Relaxed structures from a DFT study of these cases:
- bulk polar (Pca21) Hf0.5Zr0.5O2; ordered alloy, stress-free
- bulk rock-salt TiN; stress-free
- a shorted capacitor of polar (Pca21) Hf0.5Zr0.5O2 (001) between Ti-ended TiN(111) electrodes; 10 cation planes thick, ordered alloy, rock-salt TiN strained to fit the film, abrupt single-domain model

They can include metastable forms, forms that only their symmetry keeps from distorting, and reference structures, such as a clean host or a free molecule. Many lattices were held, and may come from another functional. Learned potentials proposed many of the starting structures, and made any amorphous part.

A periodic stack of film and electrode (30 Hf, 30 N, 120 O, 40 Ti and 30 Zr atoms), relaxed in r2SCAN+rVV10 with its third lattice vector free:
250
Lattice="5.2453 0 0 0.0046 15.1053 0 0.8446 -7.494 34.9904" pbc="T T T"
Hf 5.228 9.928 0.006
Zr 2.599 12.598 0.026
O 0.821 1.503 0.701
O 3.488 5.943 0.681
O 0.854 6.584 0.722
O 3.442 0.848 0.785
O 3.508 10.995 0.773
O 0.867 11.549 0.779
O 4.1 3.506 1.044
O 1.461 3.941 1.06
O 4.133 8.571 1.1
O 1.475 13.964 1.119
O 1.497 8.957 1.21
O 4.147 13.621 1.188
Hf 0.212 2.546 2.401
Zr 2.84 4.919 2.402
Zr 2.846 -0.122 2.483
Hf 0.247 7.596 2.462
Zr 2.856 9.959 2.489
Hf 0.235 12.628 2.472
O 4.592 0.907 3.238
O 1.946 1.566 3.18
O 4.598 5.925 3.183
O 1.972 6.592 3.19
O 4.627 10.952 3.237
O 1.994 11.645 3.214
O 3.889 3.554 3.649
O 1.246 3.92 3.656
O 3.916 8.573 3.698
O 1.272 8.956 3.737
O 3.914 13.611 3.73
O 1.26 13.994 3.715
Hf 5.142 4.899 4.949
Hf 5.136 -0.13 4.995
Zr 2.517 2.549 4.957
Zr 2.524 7.58 4.994
Hf 5.149 9.933 5.004
Zr 2.528 12.624 5.014
O 3.381 0.85 5.699
O 0.766 1.546 5.723
O 3.396 5.879 5.685
O 0.76 6.577 5.715
O 3.391 10.914 5.71
O 0.766 11.614 5.742
O 4.106 3.529 6.216
O 1.46 3.921 6.216
O 1.452 -1.113 6.258
O 4.101 8.561 6.252
O 1.461 8.949 6.262
O 4.103 13.604 6.265
Zr 2.85 -0.121 7.526
Hf 0.231 2.565 7.497
Zr 2.852 4.904 7.499
Hf 0.235 7.593 7.515
Zr 2.853 9.942 7.529
Hf 0.235 12.636 7.527
O 4.615 0.879 8.244
O 1.982 1.584 8.218
O 4.613 5.909 8.239
O 1.991 6.613 8.214
O 1.991 11.651 8.232
O 4.619 10.945 8.255
O 3.917 -1.494 8.792
O 1.275 -1.104 8.792
O 3.916 3.539 8.763
O 1.273 3.932 8.764
O 3.923 8.573 8.786
O 1.277 8.961 8.791
Hf 5.137 -0.137 10.048
Zr 2.521 2.551 10.039
Hf 5.142 4.895 10.032
Zr 2.526 7.584 10.047
Hf 5.146 9.932 10.05
Zr 2.525 12.624 10.057
O 3.38 0.84 10.745
O 3.389 5.878 10.743
O 0.755 1.551 10.77
O 0.762 6.582 10.775
O 3.39 10.913 10.753
O 0.763 11.618 10.786
O 4.097 -1.506 11.327
O 1.45 -1.115 11.32
O 4.099 3.53 11.299
O 1.454 3.919 11.297
O 4.102 8.566 11.319
O 1.462 8.953 11.32
Hf 5.482 -2.468 12.587
Zr 2.849 -0.131 12.583
Hf 5.472 2.56 12.57
Zr 2.845 4.903 12.567
Hf 5.485 7.604 12.571
Zr 2.856 9.953 12.582
O 4.604 0.874 13.309
O 1.988 1.582 13.266
O 4.61 5.923 13.298
O 1.983 6.612 13.295
O 4.623 10.944 13.311
O 1.999 11.658 13.287
O 3.912 3.545 13.82
O 1.272 3.931 13.823
O 3.92 -1.497 13.862
O 1.274 -1.099 13.857
O 3.925 8.581 13.852
O 1.281 8.966 13.856
Zr 2.516 -2.46 15.13
Hf 5.118 -0.14 15.124
Zr 2.528 2.527 15.103
Hf 5.153 4.91 15.074
Zr 2.532 7.598 15.109
Hf 5.147 9.933 15.108
O 0.73 1.569 15.786
O 3.411 5.912 15.819
O 3.404 10.927 15.836
O 0.774 11.613 15.825
O 3.399 0.865 15.868
O 0.786 6.575 15.877
O 4.098 3.562 16.315
O 1.455 3.931 16.348
O 4.073 -1.495 16.414
O 1.43 -1.11 16.386
O 4.122 8.568 16.398
O 1.477 8.956 16.398
Hf 5.476 -2.49 17.623
Hf 5.46 2.587 17.578
Zr 2.858 4.91 17.607
Hf 5.525 7.611 17.651
Zr 2.893 9.945 17.655
Zr 2.82 -0.164 17.754
O 1.929 1.606 18.201
O 1.991 -3.473 18.376
O 4.618 5.945 18.417
O 1.989 6.583 18.442
O 4.65 10.899 18.402
O 4.525 0.99 18.534
O 3.959 3.558 18.798
O 3.981 -1.633 18.927
O 1.185 -1.112 18.884
O 1.334 3.903 18.883
O 4.003 8.536 18.949
O 1.375 8.976 18.954
Zr 2.579 2.361 20.025
Hf 5.191 4.854 20.105
Zr 2.442 -2.362 20.159
Hf 4.84 -0.156 20.216
Zr 2.546 7.61 20.233
Hf 5.146 9.891 20.188
O 0.994 1.243 21.018
O 1.181 -3.827 21.124
O 3.828 -3.85 21.074
O 1.261 6.166 21.128
O 3.899 3.726 21.197
O 3.898 6.242 21.16
O 0.994 -1.356 21.372
O 1.293 3.638 21.4
O 3.76 1.26 21.508
O 1.232 8.742 21.485
O 3.902 8.751 21.468
O 3.721 -1.382 21.627
Zr 2.247 0.038 22.285
Hf 5.228 7.329 22.435
Hf 5.117 -2.798 22.471
Hf 5.127 2.619 22.492
Zr 2.586 4.968 22.485
Zr 2.582 10.058 22.595
O 0.783 -4.393 23.715
O 3.434 -3.15 23.733
O 0.862 1.269 23.739
O 3.409 2.947 23.721
O 0.748 -1.567 23.905
O 3.337 -0.066 23.999
Ti 1.705 2.976 25.033
Ti 4.241 4.488 24.983
Ti 1.596 6.044 25.024
Ti 4.264 -4.605 25.059
Ti 1.648 -3.078 25.129
Ti 4.21 1.447 25.128
Ti 4.195 7.512 25.099
Ti 1.551 9.077 25.094
Ti 4.221 -1.576 25.166
Ti 1.574 -0.067 25.192
N 5.102 6.007 26.131
N 2.441 7.538 26.145
N 2.495 -4.58 26.235
N 5.121 -3.072 26.231
N 2.484 1.459 26.23
N 5.14 2.967 26.163
N 2.494 4.496 26.164
N 5.073 9.021 26.208
N 2.474 -1.564 26.276
N 5.082 -0.062 26.267
Ti 0.719 4.495 27.328
Ti 3.349 5.995 27.331
Ti 0.707 -4.569 27.422
Ti 3.366 -3.072 27.439
Ti 3.375 -0.046 27.433
Ti 0.751 1.464 27.406
Ti 3.363 2.989 27.37
Ti 0.731 7.508 27.371
Ti 3.337 9.019 27.388
Ti 0.747 -1.564 27.458
N 1.592 -6.08 28.631
N 4.237 1.466 28.635
N 1.621 2.978 28.604
N 4.241 4.495 28.579
N 1.599 6.004 28.595
N 4.214 7.516 28.612
N 4.228 -4.578 28.659
N 1.612 -3.073 28.671
N 4.235 -1.563 28.676
N 1.607 -0.043 28.674
Ti 2.488 4.506 29.808
Ti 5.07 6.012 29.822
Ti 5.108 -6.086 29.869
Ti 2.488 -4.577 29.898
Ti 5.102 -3.073 29.93
Ti 2.49 -1.55 29.923
Ti 5.106 -0.047 29.924
Ti 2.494 1.46 29.884
Ti 5.097 2.971 29.85
Ti 2.474 7.507 29.851
N 3.384 2.994 31.001
N 0.764 4.493 30.991
N 3.337 5.996 31.01
N 3.336 -6.088 31.069
N 0.762 -4.568 31.093
N 3.378 -3.08 31.141
N 5.967 -1.543 31.116
N 3.352 -0.042 31.105
N 5.971 1.462 31.087
N 5.942 7.516 31.054
Ti 1.668 2.98 32.102
Ti 4.257 4.489 32.079
Ti 1.604 6.017 32.115
Ti 1.548 -6.075 32.203
Ti 4.275 -4.629 32.195
Ti 1.635 -3.037 32.192
Ti 4.237 -1.557 32.241
Ti 4.187 1.499 32.214
Ti 4.144 7.5 32.174
Ti 1.628 -0.04 32.253
O 5.18 3.067 33.28
O 2.552 4.514 33.283
O 5.106 -6.224 33.429
O 4.967 6.036 33.518
O 2.31 7.428 33.464
O 2.303 1.574 33.56
Zr 3.394 -4.999 34.929
Hf 6.026 -2.52 34.947
Zr 3.383 0.057 34.928
Hf 5.949 7.538 34.889
